Relaxed point defects in Sc3SbTe2 (Immm)

Each is one defect in a periodic cell, named by the atoms that it adds and removes. Nearby atoms may have rearranged, and its site needn't be the most stable one. Unless it was free, the lattice is the bulk crystal's, which may come from another functional.

One interstitial Si atom (Sb12Sc36SiTe24), relaxed in r2SCAN+rVV10 with the lattice free:
73
Lattice="0 -11.6617 0 -12.5202 5.8308 0 0 -5.8308 -12.6727" pbc="T T T"
Sc -8.304 -11.664 -12.638
Sc -8.341 -5.833 -12.638
Si -2.063 -11.664 -12.039
Sc -2.063 -14.223 -10.89
Sc -2.063 -9.104 -10.89
Sc -10.436 -8.751 -10.716
Sc -6.21 -8.746 -10.716
Sc -10.436 -2.915 -10.716
Sc -6.21 -2.92 -10.716
Te -2.063 -5.833 -10.588
Te -6.217 -11.664 -10.483
Te -10.428 -5.833 -10.483
Te -6.244 -5.833 -10.535
Te -10.402 -0.002 -10.535
Te -2.063 -11.664 -9.549
Te -12.512 -8.753 -8.496
Te -8.323 -8.748 -8.511
Te -4.133 -8.744 -8.496
Te -12.512 -2.913 -8.496
Te -8.323 -2.917 -8.511
Te -4.133 -2.922 -8.496
Sc -8.338 -5.833 -8.36
Sc -4.169 -5.833 -8.369
Sc -12.476 -0.002 -8.369
Sc -8.308 -0.002 -8.36
Sc -4.407 -11.664 -8.087
Sc -12.238 -5.833 -8.087
Sc -6.226 -8.753 -6.366
Sc -10.42 -8.744 -6.366
Sb -6.233 -5.833 -6.388
Sb -2.063 -5.833 -6.402
Sc -10.42 -2.922 -6.366
Sc -6.226 -2.913 -6.366
Sb -10.412 -0.002 -6.388
Sc -2.063 -8.737 -6.297
Sc -2.063 -2.929 -6.297
Sb -2.063 -11.664 -6.237
Sb -10.289 -5.833 -6.198
Sb -6.356 -0.002 -6.198
Sc -4.144 -5.833 -4.42
Sc -12.501 -0.002 -4.42
Sc -4.159 -11.664 -4.295
Sc -12.487 -5.833 -4.295
Sc -8.248 -5.833 -4.339
Sc -8.397 -0.002 -4.339
Te -8.323 -8.748 -4.238
Te -4.186 -8.744 -4.214
Te -12.459 -2.913 -4.214
Te -8.323 -2.917 -4.238
Te -4.186 -2.922 -4.214
Te -12.459 2.909 -4.214
Te -6.314 -5.833 -2.262
Te -2.063 -5.833 -2.294
Te -10.332 -0.002 -2.262
Te -2.063 -11.664 -2.111
Sc -2.063 -8.772 -2.11
Te -10.375 -5.833 -2.142
Sc -2.063 -2.893 -2.11
Te -6.27 -0.002 -2.142
Sc -6.283 -8.745 -2.029
Sc -10.363 -2.915 -2.029
Sc -6.283 -2.92 -2.029
Sc -10.363 2.911 -2.029
Sc -4.477 -5.833 -0.164
Sc -12.168 -0.002 -0.164
Sb -4.183 -8.762 -0.096
Sb -12.463 -2.931 -0.096
Sb -4.183 -2.904 -0.096
Sb -12.463 2.927 -0.096
Sc -12.448 -5.833 -0.001
Sb -8.323 -2.917 0
Sc -4.198 -0.002 -0.001
Sb -8.323 2.913 0
